Relaxed structures: In0.0625Al0.9375As0.875Sb0.125/GaAs on GaAs(001)

Each layer is strained to the substrate's lattice, and an alloy is one quasirandom cell.

Bulk In0.0625Al0.9375As0.875Sb0.125, strained in its (001) plane (15 Al, 14 As, 1 In and 2 Sb atoms), relaxed in r2SCAN+rVV10:
32
Lattice="7.9917 0 0 0 7.9917 0 0 0 11.6967" pbc="T T T"
Al 0.073 0.013 0.615
Al 3.923 0.026 0.598
Al 4.004 3.968 0.687
Al 7.976 3.982 0.704
As 2.01 0.128 2.076
As 2.006 3.882 2.08
Sb 5.981 0.01 2.177
As 5.975 3.963 2.163
In 2.081 6.002 3.56
Al 2.004 2.008 3.651
Al 5.992 2.088 3.749
Al 5.887 5.881 3.658
As 0.027 2.017 5.142
As 3.974 2.013 5.145
As 4.058 5.979 5.239
Sb 7.927 5.985 5.224
Al 4.009 0.021 6.607
Al 3.993 3.974 6.626
Al 7.987 0.119 6.692
Al 0.012 3.885 6.712
As 2.021 0.016 8.075
As 5.976 0.026 8.089
As 2.023 3.978 8.076
As 5.977 3.972 8.086
Al 2.014 2.011 9.507
Al 5.98 2 9.519
Al 1.999 5.978 9.486
Al 5.994 5.993 9.503
As 0.001 2.019 10.914
As 3.996 2.02 10.916
As 0.013 5.972 10.934
As 3.984 5.972 10.936

A superlattice of the two layers (22 Al, 44 As, 24 Ga, 2 In and 4 Sb atoms), relaxed in r2SCAN:
96
Lattice="7.9917 0 0 0 7.9917 0 0 0 34.4964" pbc="T T T"
Al 3.923 0.043 0.623
Al 0.074 0.018 0.661
Al 4.005 3.952 0.72
Al 7.972 3.976 0.755
As 2.016 0.137 2.105
As 2.01 3.873 2.11
Sb 5.975 0.016 2.204
As 5.969 3.956 2.197
In 2.083 6.003 3.572
Al 2.005 2.008 3.68
Al 5.879 5.882 3.675
Al 5.99 2.086 3.777
As 0.026 2.017 5.159
As 3.973 2.013 5.165
Sb 7.925 5.986 5.228
As 4.055 5.98 5.252
Al 4.009 0.021 6.615
Al 3.992 3.976 6.634
Al 7.987 0.117 6.696
Al 0.012 3.888 6.716
As 2.02 0.015 8.072
As 5.977 0.025 8.085
As 2.022 3.979 8.075
As 5.978 3.974 8.083
Al 2.012 2.01 9.496
Al 5.98 2.001 9.505
Al 1.999 5.98 9.475
Al 5.994 5.994 9.492
As 3.997 2.018 10.895
As 7.991 2.018 10.894
As 0.012 5.974 10.914
As 3.984 5.974 10.917
Al 0.07 0.012 12.286
Al 3.926 0.025 12.27
Al 4.003 3.968 12.353
Al 7.976 3.982 12.368
As 2.008 0.129 13.736
As 2.004 3.884 13.736
Sb 5.982 0.007 13.848
As 5.975 3.963 13.818
In 2.081 6.002 15.212
Al 2 2.011 15.301
Al 5.887 5.872 15.317
Al 5.995 2.094 15.402
As 0.027 2.024 16.785
As 3.973 2.021 16.777
As 4.055 5.971 16.881
Sb 7.93 5.977 16.874
Ga 4.012 0.029 18.226
Ga 7.984 0.114 18.308
Ga 0.019 3.89 18.349
Ga 3.984 3.967 18.271
As 2.02 0.024 19.67
As 5.978 0.043 19.695
As 2.021 3.968 19.723
As 5.979 3.955 19.702
Ga 2.025 1.985 21.131
Ga 5.972 1.998 21.146
Ga 2 6.003 21.081
Ga 5.995 5.995 21.067
As 0.006 1.994 22.513
As 4 5.997 22.493
As 7.99 5.998 22.49
As 3.994 1.993 22.558
Ga 0.002 4 23.911
Ga 3.995 4.009 23.925
Ga 0 7.988 23.916
Ga 3.997 7.978 23.93
As 1.995 4.001 25.329
As 5.997 4 25.327
As 1.995 7.986 25.329
As 5.998 7.987 25.327
Ga 1.998 1.997 26.735
Ga 5.994 1.995 26.732
Ga 1.996 5.994 26.738
Ga 5.996 5.996 26.736
As 3.998 1.994 28.145
As 7.989 1.994 28.145
As 3.996 5.997 28.14
As 7.991 5.997 28.14
Ga 4.001 3.999 29.545
Ga 7.984 4.001 29.54
Ga 0.002 7.985 29.556
Ga 3.992 7.987 29.56
As 1.993 4.002 30.929
As 5.996 4.009 30.958
As 1.994 7.984 30.975
As 5.996 7.978 30.965
Ga 1.985 2.023 32.344
Ga 6.002 2 32.341
Ga 1.996 5.966 32.372
Ga 5.993 5.992 32.4
As 3.997 2.024 33.723
As 7.986 2.021 33.769
As 0.015 5.969 33.815
As 3.979 5.97 33.811
